Relaxed point defects in Cu2HgSiTeS3 (Cm)

Each is one defect in a periodic cell, named by the atoms that it adds and removes. Nearby atoms may have rearranged, and its site needn't be the most stable one. Unless it was free, the lattice is the bulk crystal's, which may come from another functional.

One interstitial Mg atom (Cu12Hg6MgS18Si6Te6, charge +2), loosely relaxed in r2SCAN:
49
Lattice="3.8385 7.9746 -5.3198 -3.8385 7.9746 5.3198 8.2034 -3.9873 5.3064" pbc="T T T"
Hg 6.016 7.716 -2.704
Hg 2.082 5.193 -2.141
S 4.201 3.812 -1.385
Te 3.677 8.036 -1.369
Cu 3.898 5.788 -0.09
Cu 0.073 6.213 -0.082
Cu 7.981 6.215 -0.063
Cu 4.045 10.176 0.039
Cu -0.021 1.74 0.055
Cu 4.083 1.994 0.142
Cu -0.033 9.742 0.063
S 9.99 2.444 1.025
S 5.944 6.266 1.044
S 6.076 1.699 1.146
S 1.99 2.213 1.127
S 9.971 5.866 1.066
S 6.025 9.676 1.109
S 1.988 10.143 1.119
S 1.951 13.573 1.108
S 1.962 5.744 1.193
Si 5.964 -0.058 2.338
Si 9.91 4.165 2.329
Si 1.929 3.977 2.41
Si 5.939 7.952 2.394
Si 1.943 11.855 2.395
Hg 6.119 4.096 2.534
Hg -1.914 4.026 2.664
Hg 2.199 8.028 2.678
Mg -1.763 10.283 3.664
S 4.375 -0.011 3.799
S 8.328 4.048 3.812
S 0.324 3.935 3.859
S 4.377 7.936 3.9
Te 7.925 -0.048 3.965
Te 3.865 3.961 3.998
Te -0.164 7.8 4.011
Te 3.855 11.961 4.004
Te 7.822 7.942 4.055
Cu 4.186 1.754 5.254
Cu 4.25 6.138 5.341
Cu 4.203 9.764 5.268
Cu 8.195 10.166 5.28
Cu 0.205 5.632 5.409
S 6.196 2.12 6.336
S 2.198 6.184 6.418
S 6.185 5.638 6.568
Si 6.118 3.784 7.634
Hg 2.304 3.915 7.866
S 4.543 3.944 9.141

One interstitial Mg atom (Cu12Hg6MgS18Si6Te6), loosely relaxed in r2SCAN:
49
Lattice="3.8385 7.9746 -5.3198 -3.8385 7.9746 5.3198 8.2034 -3.9873 5.3064" pbc="T T T"
Hg 5.947 7.883 -2.61
Te 3.595 7.987 -1.29
S 4.296 3.928 -1.086
Cu 0.028 6.215 -0.023
Cu 8.018 6.195 0.004
Cu 0.019 14.209 0.015
Cu 3.955 5.844 0.123
Cu -0.046 9.766 0.071
Cu 3.95 10.16 0.062
Cu 4.026 2.039 0.22
S 9.872 2.801 0.778
S 10.021 5.938 1.115
S 5.988 6.268 1.15
S 5.962 9.684 1.15
S 6.009 1.666 1.211
S 1.931 2.252 1.18
S 1.93 5.76 1.215
S 1.913 10.233 1.211
S 1.923 13.656 1.198
Si 9.902 4.18 2.347
Si 5.953 7.974 2.443
Si 5.982 -0.07 2.465
Si 1.888 4.01 2.455
Si 1.824 11.95 2.534
Hg -1.844 3.997 2.61
Hg 6.127 4.013 2.585
Hg 6.094 11.93 2.617
Hg 2.171 8.047 2.692
Mg -1.624 10.539 3.528
S 8.333 4.055 3.842
S 4.335 -0.023 3.866
Te 8.012 0.077 3.883
S 4.364 7.94 3.934
S 0.322 3.994 3.953
Te 3.831 3.962 4.032
Te -0.213 7.881 4.043
Te 7.881 7.993 4.035
Te 3.802 11.975 4.024
Cu 8.187 -2.086 5.228
Cu 4.137 1.754 5.317
Cu 4.097 9.745 5.304
Cu 4.194 6.139 5.367
Cu 0.157 5.721 5.479
S 6.165 2.099 6.376
S 6.132 5.514 6.507
S 2.166 6.211 6.477
Hg 6.835 8.483 7.087
Si 6.065 3.768 7.668
S 4.517 3.987 9.159

One interstitial Mg atom (Cu12Hg6MgS18Si6Te6, charge +1, atomic moments summing to 0.7 μB), loosely relaxed in r2SCAN:
49
Lattice="3.8385 7.9746 -5.3198 -3.8385 7.9746 5.3198 8.2034 -3.9873 5.3064" pbc="T T T"
Hg 5.972 7.89 -2.648
S 4.175 3.944 -1.316
Te 3.633 7.98 -1.3
Cu 0.022 6.218 -0.013
Cu 8.017 6.226 0.013
Cu 4.01 10.147 0.037
Cu 4.068 2.123 0.138
Cu 3.973 5.788 0.065
Cu -0.025 9.769 0.1
Cu -0.004 14.171 0.087
S 9.895 2.783 0.813
S 1.961 2.258 1.147
S 10.005 5.964 1.14
S 5.982 6.272 1.133
S 6.014 1.709 1.188
S 1.955 5.747 1.179
S 5.991 9.692 1.168
S 1.969 10.213 1.175
S 1.943 13.649 1.178
Si 5.956 -0.046 2.413
Si 1.909 4.014 2.438
Si 9.925 4.209 2.38
Si 5.94 7.971 2.451
Si 1.885 11.93 2.471
Hg 6.14 4.07 2.61
Hg 2.182 8.022 2.637
Hg -1.883 4.014 2.723
Mg -1.739 10.364 3.635
S 4.353 -0.012 3.853
Te 7.986 0.086 3.888
S 0.343 3.983 3.934
S 8.348 4.065 3.857
S 4.35 7.93 3.931
Te 3.844 3.95 4.034
Te -0.171 7.865 4.043
Te 3.813 12.001 4.031
Te 7.831 7.986 4.096
Cu 4.075 9.762 5.246
Cu 8.149 -2.07 5.277
Cu 4.155 1.746 5.323
Cu 4.211 6.128 5.368
Cu 0.178 5.707 5.46
S 6.176 2.079 6.392
S 6.162 5.539 6.54
S 2.177 6.206 6.474
Hg 6.496 8.556 7.279
Si 6.105 3.751 7.679
Hg 2.292 3.946 7.942
S 4.55 3.979 9.183
